Relaxed structures from a DFT study of Hf on Ge's site at the 30° Shockley partial in Ge (Fd-3m)

They can include metastable forms and reference structures, such as a clean host or a free molecule. Learned potentials proposed many of the starting structures, and made any amorphous part.

The defect in the perfect supercell (Ge575Hf, charge -1), relaxed in r2SCAN:
576
Lattice="20.8635 -19.6703 0 20.8635 19.6703 0 0 0 16.0607" pbc="T T T"
Ge 20.864 -17.212 0
Ge 23.181 -16.394 0.001
Ge 16.227 -13.931 0.001
Ge 23.179 -13.936 0.001
Ge 18.545 -13.113 0.001
Ge 25.496 -13.117 0.002
Ge 11.591 -10.655 0
Ge 18.544 -10.655 0
Ge 25.494 -10.659 0.001
Ge 13.908 -9.835 0
Ge 20.861 -9.836 0.001
Ge 27.81 -9.84 0.003
Ge 13.909 -7.377 -0.001
Ge 20.86 -7.378 -0.001
Ge 27.776 -7.379 0.02
Ge 9.273 -6.557 0
Ge 16.226 -6.558 0
Ge 23.175 -6.557 0.001
Ge 30.084 -6.562 0.021
Ge 9.274 -4.099 -0.001
Ge 16.227 -4.1 -0.001
Ge 23.18 -4.099 0
Ge 30.133 -4.098 0
Ge 37.092 -4.098 0.002
Ge 4.637 -3.279 0
Ge 11.591 -3.28 0
Ge 18.545 -3.281 0
Ge 25.497 -3.279 0.001
Ge 32.441 -3.231 0.02
Ge 4.637 -0.821 0
Ge 11.591 -0.822 -0.001
Ge 18.546 -0.824 -0.001
Ge 25.499 -0.82 0
Ge 32.442 -0.783 0.019
Ge 39.412 -0.819 0
Ge 0.001 0 0.001
Ge 6.955 -0.002 0
Ge 13.909 -0.002 0
Ge 20.863 -0.002 0
Ge 27.816 0.001 0.001
Ge 34.772 0.007 0.003
Ge 6.954 2.455 0
Ge 13.91 2.455 -0.001
Ge 20.864 2.456 -0.001
Ge 27.817 2.459 0
Ge 34.773 2.464 0.001
Ge 9.272 3.274 0.001
Ge 16.229 3.272 -0.001
Ge 23.181 3.277 0
Ge 30.133 3.283 0.001
Ge 37.091 3.282 0.002
Ge 9.272 5.731 0
Ge 16.23 5.729 -0.001
Ge 23.182 5.736 -0.001
Ge 30.135 5.74 0
Ge 11.591 6.554 0.001
Ge 18.546 6.553 0
Ge 25.499 6.557 0
Ge 32.453 6.558 0.001
Ge 11.59 9.012 0.002
Ge 18.549 9.012 0
Ge 25.501 9.015 -0.001
Ge 13.928 9.793 0.03
Ge 20.866 9.834 0
Ge 27.818 9.836 0
Ge 20.869 12.292 -0.001
Ge 27.82 12.294 -0.001
Ge 16.271 13.109 0.03
Ge 23.186 13.113 -0.001
Ge 23.183 15.571 -0.001
Ge 18.546 16.391 0.001
Ge 13.984 12.239 0.108
Ge 19.703 -16.392 2.008
Ge 19.703 -13.935 2.008
Ge 26.658 -13.936 2.008
Ge 15.067 -13.112 2.009
Ge 22.02 -13.116 2.009
Ge 15.067 -10.654 2.008
Ge 22.019 -10.658 2.008
Ge 28.975 -10.658 2.008
Ge 10.431 -9.835 2.008
Ge 17.385 -9.835 2.008
Ge 24.335 -9.838 2.01
Ge 10.433 -7.377 2.006
Ge 17.384 -7.378 2.007
Ge 24.321 -7.38 2.015
Ge 31.293 -7.381 2.005
Ge 12.749 -6.557 2.007
Ge 19.701 -6.559 2.008
Ge 26.631 -6.556 2.023
Ge 33.617 -6.561 2.039
Ge 5.797 -4.099 2.007
Ge 12.75 -4.1 2.007
Ge 19.704 -4.101 2.007
Ge 26.654 -4.098 2.01
Ge 33.615 -4.097 2.006
Ge 8.114 -3.279 2.008
Ge 15.068 -3.28 2.007
Ge 22.021 -3.28 2.008
Ge 28.974 -3.277 2.009
Ge 35.932 -3.277 2.009
Ge 1.161 -0.82 2.008
Ge 8.114 -0.822 2.007
Ge 15.069 -0.823 2.007
Ge 22.023 -0.822 2.007
Ge 28.974 -0.817 2.01
Ge 35.932 -0.818 2.009
Ge 3.478 0 2.008
Ge 10.432 -0.003 2.008
Ge 17.387 -0.004 2.007
Ge 24.34 -0.001 2.008
Ge 31.284 0.023 2.023
Ge 38.25 0 2.008
Ge 3.478 2.457 2.008
Ge 10.432 2.454 2.008
Ge 17.388 2.453 2.007
Ge 24.341 2.457 2.007
Ge 31.289 2.476 2.015
Ge 38.249 2.458 2.008
Ge 5.795 3.276 2.008
Ge 12.75 3.273 2.008
Ge 19.705 3.276 2.008
Ge 26.658 3.279 2.008
Ge 33.612 3.283 2.01
Ge 12.751 5.731 2.008
Ge 19.706 5.734 2.007
Ge 26.659 5.737 2.007
Ge 33.613 5.74 2.008
Ge 15.076 6.529 2.018
Ge 8.112 6.554 2.008
Ge 22.023 6.556 2.007
Ge 28.976 6.559 2.008
Ge 15.083 8.978 2.029
Ge 22.025 9.014 2.007
Ge 28.977 9.017 2.007
Ge 10.43 9.832 2.009
Ge 17.392 9.83 2.01
Ge 24.342 9.835 2.008
Ge 17.424 12.29 2.029
Ge 24.345 12.293 2.007
Ge 19.731 13.113 2.019
Ge 26.661 13.114 2.007
Ge 19.709 15.572 2.008
Ge 22.026 16.392 2.008
Ge 20.863 -17.213 4.015
Ge 23.181 -16.393 4.016
Ge 16.226 -13.934 4.015
Ge 23.181 -13.935 4.015
Ge 18.543 -13.114 4.016
Ge 25.498 -13.115 4.016
Ge 11.591 -10.654 4.015
Ge 18.543 -10.657 4.015
Ge 25.498 -10.657 4.015
Ge 13.908 -9.835 4.016
Ge 20.86 -9.837 4.016
Ge 27.815 -9.836 4.016
Ge 13.908 -7.377 4.015
Ge 20.855 -7.379 4.018
Ge 27.813 -7.378 4.016
Ge 9.275 -6.557 4.015
Ge 16.224 -6.558 4.015
Ge 23.169 -6.558 4.021
Ge 30.133 -6.558 4.013
Ge 9.274 -4.099 4.015
Ge 16.227 -4.1 4.015
Ge 23.179 -4.099 4.016
Ge 30.136 -4.099 4.014
Ge 37.093 -4.098 4.016
Ge 4.638 -3.278 4.016
Ge 11.591 -3.28 4.015
Ge 18.545 -3.282 4.014
Ge 25.496 -3.277 4.017
Ge 32.453 -3.277 4.013
Ge 4.638 -0.82 4.015
Ge 11.592 -0.822 4.015
Ge 18.547 -0.825 4.013
Ge 25.497 -0.819 4.016
Ge 32.452 -0.817 4.016
Ge 39.409 -0.82 4.015
Ge 0 -0.001 4.016
Ge 6.955 -0.001 4.016
Ge 13.909 -0.003 4.015
Ge 20.863 -0.002 4.015
Ge 27.815 0.002 4.017
Ge 34.77 0.001 4.016
Ge 6.955 2.457 4.015
Ge 13.911 2.454 4.015
Ge 20.865 2.456 4.014
Ge 27.817 2.46 4.016
Ge 34.772 2.459 4.016
Ge 9.273 3.276 4.016
Ge 16.231 3.264 4.019
Ge 23.182 3.277 4.015
Ge 30.131 3.289 4.021
Ge 37.089 3.278 4.016
Ge 9.273 5.735 4.015
Ge 16.235 5.719 4.023
Ge 23.183 5.735 4.014
Ge 30.133 5.745 4.018
Ge 11.591 6.553 4.016
Ge 18.549 6.552 4.017
Ge 25.5 6.557 4.015
Ge 32.453 6.559 4.016
Ge 11.591 9.012 4.016
Ge 18.551 9.01 4.017
Ge 25.502 9.015 4.014
Ge 13.91 9.829 4.017
Ge 20.868 9.833 4.017
Ge 27.818 9.837 4.015
Ge 13.912 12.29 4.033
Ge 20.882 12.291 4.023
Ge 27.822 12.295 4.013
Ge 16.232 13.113 4.018
Ge 23.194 13.113 4.02
Ge 23.185 15.571 4.015
Ge 18.547 16.391 4.016
Ge 19.703 -16.393 6.023
Ge 19.703 -13.935 6.022
Ge 26.659 -13.935 6.022
Ge 15.066 -13.114 6.023
Ge 22.021 -13.115 6.023
Ge 15.066 -10.656 6.022
Ge 22.021 -10.657 6.022
Ge 28.976 -10.657 6.022
Ge 10.431 -9.834 6.023
Ge 17.384 -9.836 6.023
Ge 24.338 -9.837 6.023
Ge 10.432 -7.376 6.022
Ge 17.38 -7.378 6.023
Ge 24.337 -7.379 6.022
Ge 31.292 -7.378 6.022
Ge 12.75 -6.557 6.023
Ge 19.695 -6.558 6.023
Ge 26.655 -6.557 6.023
Ge 33.609 -6.555 6.02
Ge 5.798 -4.098 6.022
Ge 12.75 -4.1 6.022
Ge 19.702 -4.101 6.022
Ge 26.658 -4.099 6.022
Ge 33.612 -4.097 6.022
Ge 8.115 -3.278 6.023
Ge 15.067 -3.281 6.023
Ge 22.02 -3.279 6.023
Ge 28.976 -3.279 6.023
Ge 35.931 -3.279 6.024
Ge 1.16 -0.821 6.022
Ge 8.115 -0.821 6.022
Ge 15.069 -0.824 6.022
Ge 22.021 -0.821 6.022
Ge 28.976 -0.82 6.022
Ge 35.931 -0.82 6.023
Ge 3.478 -0.001 6.023
Ge 10.432 -0.001 6.023
Ge 17.389 -0.011 6.023
Ge 24.338 0.001 6.023
Ge 31.293 0.002 6.023
Ge 38.249 -0.001 6.023
Ge 17.392 2.444 6.022
Ge 3.478 2.457 6.022
Ge 10.433 2.456 6.022
Ge 24.34 2.459 6.022
Ge 31.293 2.461 6.022
Ge 38.249 2.458 6.023
Ge 5.795 3.277 6.023
Ge 12.751 3.275 6.023
Ge 19.706 3.274 6.023
Ge 26.657 3.28 6.023
Ge 33.611 3.28 6.023
Ge 12.751 5.733 6.022
Ge 19.709 5.732 6.022
Ge 26.658 5.738 6.022
Ge 33.612 5.738 6.023
Ge 15.07 6.55 6.022
Ge 8.113 6.555 6.023
Ge 22.026 6.554 6.023
Ge 28.973 6.565 6.023
Ge 15.071 9.009 6.023
Ge 22.028 9.011 6.022
Ge 28.976 9.021 6.023
Ge 10.431 9.834 6.023
Ge 17.388 9.832 6.023
Ge 24.345 9.834 6.023
Ge 17.392 12.291 6.023
Ge 24.355 12.292 6.022
Ge 19.711 13.113 6.023
Ge 26.668 13.114 6.023
Ge 19.707 15.571 6.022
Ge 22.025 16.392 6.023
Ge 20.864 -17.213 8.03
Ge 23.181 -16.393 8.03
Ge 16.226 -13.934 8.03
Ge 23.181 -13.935 8.03
Ge 18.543 -13.114 8.03
Ge 25.498 -13.115 8.03
Ge 11.59 -10.654 8.03
Ge 18.543 -10.657 8.03
Ge 25.498 -10.657 8.03
Ge 13.908 -9.835 8.031
Ge 20.86 -9.837 8.03
Ge 27.816 -9.837 8.03
Ge 13.907 -7.377 8.031
Ge 20.855 -7.379 8.027
Ge 27.813 -7.378 8.029
Ge 9.275 -6.557 8.032
Ge 16.224 -6.558 8.032
Ge 23.17 -6.558 8.025
Ge 30.133 -6.558 8.032
Ge 9.274 -4.099 8.03
Ge 16.227 -4.1 8.03
Ge 23.179 -4.1 8.029
Ge 30.136 -4.099 8.031
Ge 37.092 -4.099 8.03
Ge 4.638 -3.278 8.03
Ge 11.591 -3.28 8.031
Ge 18.545 -3.282 8.032
Ge 25.497 -3.277 8.029
Ge 32.453 -3.277 8.032
Ge 4.638 -0.82 8.029
Ge 11.592 -0.822 8.03
Ge 18.547 -0.826 8.031
Ge 25.498 -0.819 8.029
Ge 32.452 -0.817 8.029
Ge 39.409 -0.821 8.03
Ge 0 -0.001 8.03
Ge 6.955 -0.001 8.03
Ge 13.909 -0.004 8.03
Ge 20.863 -0.003 8.031
Ge 27.815 0.001 8.029
Ge 34.771 0.001 8.031
Ge 6.955 2.457 8.03
Ge 13.91 2.454 8.029
Ge 20.865 2.455 8.031
Ge 27.817 2.46 8.029
Ge 34.772 2.459 8.03
Ge 9.273 3.276 8.03
Ge 16.231 3.265 8.026
Ge 23.181 3.277 8.031
Ge 30.131 3.288 8.026
Ge 37.089 3.278 8.031
Ge 9.273 5.734 8.03
Ge 16.235 5.719 8.021
Ge 23.183 5.735 8.031
Ge 30.133 5.744 8.028
Ge 11.591 6.554 8.03
Ge 18.549 6.552 8.029
Ge 25.5 6.557 8.031
Ge 32.453 6.559 8.03
Ge 11.591 9.012 8.03
Ge 18.551 9.01 8.028
Ge 25.502 9.015 8.031
Ge 13.91 9.829 8.029
Ge 20.868 9.833 8.029
Ge 27.818 9.838 8.032
Ge 13.912 12.29 8.004
Ge 20.881 12.291 8.022
Ge 27.822 12.295 8.032
Ge 16.231 13.113 8.029
Ge 23.194 13.113 8.027
Ge 23.186 15.572 8.029
Ge 18.547 16.391 8.03
Ge 19.703 -16.392 10.038
Ge 19.703 -13.935 10.037
Ge 26.658 -13.936 10.037
Ge 15.067 -13.112 10.038
Ge 22.02 -13.115 10.037
Ge 15.067 -10.655 10.037
Ge 22.019 -10.658 10.037
Ge 28.975 -10.658 10.037
Ge 10.431 -9.835 10.039
Ge 17.385 -9.835 10.038
Ge 24.336 -9.838 10.037
Ge 10.433 -7.377 10.039
Ge 17.384 -7.378 10.038
Ge 24.322 -7.38 10.031
Ge 31.294 -7.38 10.038
Ge 12.749 -6.557 10.039
Ge 19.701 -6.559 10.038
Ge 26.633 -6.556 10.023
Ge 33.618 -6.562 9.998
Ge 5.797 -4.099 10.038
Ge 12.75 -4.1 10.038
Ge 19.704 -4.101 10.038
Ge 26.655 -4.098 10.036
Ge 33.614 -4.098 10.038
Ge 8.114 -3.279 10.038
Ge 15.067 -3.28 10.039
Ge 22.021 -3.28 10.038
Ge 28.974 -3.278 10.038
Ge 35.931 -3.277 10.037
Ge 1.162 -0.82 10.037
Ge 8.114 -0.822 10.037
Ge 15.069 -0.823 10.038
Ge 22.023 -0.822 10.038
Ge 28.974 -0.818 10.036
Ge 35.932 -0.819 10.037
Ge 3.478 0 10.037
Ge 10.432 -0.003 10.038
Ge 17.387 -0.004 10.039
Ge 24.34 -0.001 10.039
Ge 31.285 0.022 10.025
Ge 38.25 0 10.038
Ge 3.478 2.457 10.037
Ge 10.432 2.454 10.036
Ge 17.388 2.453 10.037
Ge 24.341 2.457 10.038
Ge 31.29 2.475 10.031
Ge 38.25 2.458 10.037
Ge 5.795 3.277 10.038
Ge 12.75 3.273 10.038
Ge 19.705 3.275 10.038
Ge 26.658 3.279 10.038
Ge 33.612 3.282 10.037
Ge 12.751 5.73 10.036
Ge 19.706 5.733 10.038
Ge 26.659 5.737 10.038
Ge 33.613 5.739 10.037
Ge 15.076 6.53 10.027
Ge 8.112 6.554 10.038
Ge 22.023 6.555 10.038
Ge 28.976 6.559 10.038
Ge 15.083 8.98 10.018
Ge 22.025 9.013 10.038
Ge 28.977 9.017 10.038
Ge 10.43 9.832 10.037
Ge 17.392 9.83 10.035
Ge 24.342 9.835 10.038
Ge 17.422 12.29 10.018
Ge 24.345 12.293 10.037
Ge 19.73 13.113 10.027
Ge 26.661 13.114 10.039
Ge 19.71 15.572 10.036
Ge 22.026 16.393 10.037
Ge 13.982 12.241 11.93
Ge 20.864 -17.212 12.045
Ge 23.181 -16.393 12.045
Ge 16.227 -13.931 12.045
Ge 23.179 -13.935 12.044
Ge 18.544 -13.113 12.046
Ge 25.496 -13.117 12.045
Ge 11.591 -10.654 12.045
Ge 18.544 -10.655 12.045
Ge 25.495 -10.659 12.044
Ge 13.908 -9.835 12.046
Ge 20.861 -9.836 12.046
Ge 27.812 -9.839 12.044
Ge 13.909 -7.377 12.046
Ge 20.859 -7.379 12.046
Ge 27.779 -7.379 12.026
Ge 9.273 -6.557 12.046
Ge 16.225 -6.558 12.046
Ge 23.175 -6.558 12.046
Ge 30.087 -6.562 12.026
Ge 9.273 -4.099 12.045
Ge 16.227 -4.1 12.045
Ge 23.18 -4.1 12.045
Ge 30.134 -4.098 12.045
Ge 37.092 -4.097 12.043
Ge 4.637 -3.279 12.046
Ge 11.591 -3.28 12.046
Ge 18.545 -3.281 12.046
Ge 25.497 -3.279 12.046
Ge 32.442 -3.234 12.027
Ge 4.637 -0.821 12.045
Ge 11.591 -0.822 12.045
Ge 18.546 -0.824 12.045
Ge 25.499 -0.821 12.045
Ge 32.443 -0.785 12.027
Ge 39.412 -0.818 12.045
Ge 0.002 0 12.045
Ge 6.954 -0.002 12.045
Ge 13.909 -0.002 12.046
Ge 20.863 -0.002 12.046
Ge 27.816 0.001 12.046
Ge 34.773 0.006 12.044
Ge 6.954 2.455 12.045
Ge 13.91 2.455 12.045
Ge 20.864 2.456 12.045
Ge 27.817 2.459 12.045
Ge 34.773 2.463 12.044
Ge 9.272 3.273 12.045
Ge 16.229 3.272 12.046
Ge 23.181 3.277 12.046
Ge 30.133 3.283 12.046
Ge 37.091 3.282 12.045
Ge 9.271 5.731 12.044
Ge 16.23 5.729 12.044
Ge 23.183 5.735 12.045
Ge 30.135 5.74 12.046
Ge 11.59 6.553 12.045
Ge 18.546 6.553 12.045
Ge 25.5 6.557 12.046
Ge 32.453 6.558 12.046
Ge 11.59 9.011 12.043
Ge 18.549 9.012 12.045
Ge 25.501 9.015 12.045
Ge 13.926 9.795 12.018
Ge 20.866 9.834 12.045
Ge 27.818 9.836 12.046
Ge 20.87 12.292 12.044
Ge 27.82 12.294 12.045
Ge 16.269 13.109 12.018
Ge 23.186 13.113 12.046
Ge 23.183 15.571 12.045
Ge 18.547 16.392 12.045
Ge 19.71 -16.384 14.053
Ge 19.707 -13.928 14.053
Ge 26.646 -13.949 14.053
Ge 15.067 -13.113 14.054
Ge 22.023 -13.112 14.053
Ge 15.067 -10.655 14.053
Ge 22.022 -10.655 14.053
Ge 28.951 -10.689 14.054
Ge 10.431 -9.835 14.054
Ge 17.385 -9.836 14.054
Ge 24.338 -9.836 14.053
Ge 10.432 -7.377 14.053
Ge 17.384 -7.378 14.053
Ge 24.335 -7.378 14.053
Ge 31.149 -7.429 14.055
Ge 12.749 -6.557 14.054
Ge 19.701 -6.559 14.054
Ge 26.65 -6.557 14.053
Hf 33.607 -6.558 14.051
Ge 5.797 -4.099 14.053
Ge 12.75 -4.1 14.053
Ge 19.704 -4.101 14.053
Ge 26.657 -4.099 14.053
Ge 33.613 -3.95 14.055
Ge 8.114 -3.279 14.053
Ge 15.068 -3.28 14.053
Ge 22.021 -3.28 14.054
Ge 28.974 -3.277 14.053
Ge 35.955 -3.235 14.054
Ge 1.158 -0.823 14.053
Ge 8.114 -0.821 14.053
Ge 15.069 -0.823 14.053
Ge 22.023 -0.822 14.053
Ge 28.976 -0.819 14.053
Ge 35.952 -0.786 14.054
Ge 3.475 -0.005 14.053
Ge 10.432 -0.002 14.053
Ge 17.387 -0.004 14.053
Ge 24.34 -0.001 14.054
Ge 31.291 0.007 14.054
Ge 38.266 0.021 14.054
Ge 3.473 2.452 14.053
Ge 10.432 2.456 14.053
Ge 17.389 2.452 14.052
Ge 24.341 2.457 14.053
Ge 31.293 2.464 14.053
Ge 38.258 2.474 14.053
Ge 5.789 3.267 14.053
Ge 12.75 3.276 14.053
Ge 19.705 3.276 14.053
Ge 26.658 3.279 14.054
Ge 33.612 3.281 14.054
Ge 12.751 5.734 14.053
Ge 19.706 5.734 14.053
Ge 26.659 5.737 14.053
Ge 33.613 5.739 14.053
Ge 8.098 6.531 14.053
Ge 15.07 6.552 14.052
Ge 22.023 6.556 14.053
Ge 28.976 6.56 14.054
Ge 15.072 9.01 14.053
Ge 22.024 9.014 14.053
Ge 28.977 9.017 14.053
Ge 10.397 9.796 14.054
Ge 17.389 9.831 14.054
Ge 24.342 9.835 14.053
Ge 17.391 12.289 14.053
Ge 24.345 12.293 14.053
Ge 19.707 13.111 14.053
Ge 26.661 13.114 14.053
Ge 19.705 15.57 14.053
Ge 22.022 16.39 14.053
